Relaxed structures from a DFT study of a 5-layer stack of WS2 in AbA BcB CbC AcA CaC stacking; sites lettered from the bottom, anions in capitals

They can include metastable forms, forms that only their symmetry keeps from distorting, and reference structures, such as a clean host or a free molecule. Many lattices were held, and may come from another functional.

A free-standing sheet (10 S and 5 W atoms), relaxed in r2SCAN+rVV10:
15
Lattice="2.7482 -1.5867 0 2.7482 1.5867 0 0 0 43" pbc="T T F"
S 0 0 7.427
W 1.832 0 8.992
S 0 0 10.557
S 1.832 0 13.683
W 3.664 0 15.247
S 1.832 0 16.813
S 3.664 0 19.936
W 1.832 0 21.502
S 3.664 0 23.066
S 0 0 26.183
W 3.664 0 27.748
S 0 0 29.313
S 3.664 0 32.446
W 0 0 34.012
S 3.664 0 35.577

A free-standing sheet (10 S and 5 W atoms), relaxed in rev-vdW-DF2:
15
Lattice="2.7455 -1.5851 0 2.7455 1.5851 0 0 0 43" pbc="T T F"
S 0 0 7.498
W 1.83 0 9.077
S 0 0 10.656
S 1.83 0 13.707
W 3.661 0 15.286
S 1.83 0 16.866
S 3.661 0 19.921
W 1.83 0 21.501
S 3.661 0 23.08
S 0 0 26.13
W 3.661 0 27.71
S 0 0 29.29
S 3.661 0 32.346
W 0 0 33.926
S 3.661 0 35.504

A free-standing sheet (10 S and 5 W atoms), relaxed in optB86b-vdW:
15
Lattice="2.7439 -1.5842 0 2.7439 1.5842 0 0 0 43" pbc="T T F"
S 0 0 7.461
W 1.829 0 9.04
S 0 0 10.621
S 1.829 0 13.688
W 3.659 0 15.267
S 1.829 0 16.848
S 3.659 0 19.921
W 1.829 0 21.502
S 3.659 0 23.081
S 0 0 26.147
W 3.659 0 27.727
S 0 0 29.308
S 3.659 0 32.383
W 0 0 33.964
S 3.659 0 35.543

A free-standing sheet (10 S and 5 W atoms), relaxed in LDA:
15
Lattice="2.7114 -1.5654 0 2.7114 1.5654 0 0 0 43" pbc="T T F"
S 0 0 7.784
W 1.808 0 9.349
S 0 0 10.915
S 1.808 0 13.852
W 3.615 0 15.417
S 1.808 0 16.984
S 3.615 0 19.935
W 1.808 0 21.502
S 3.615 0 23.067
S 0 0 26.009
W 3.615 0 27.575
S 0 0 29.142
S 3.615 0 32.09
W 0 0 33.657
S 3.615 0 35.222
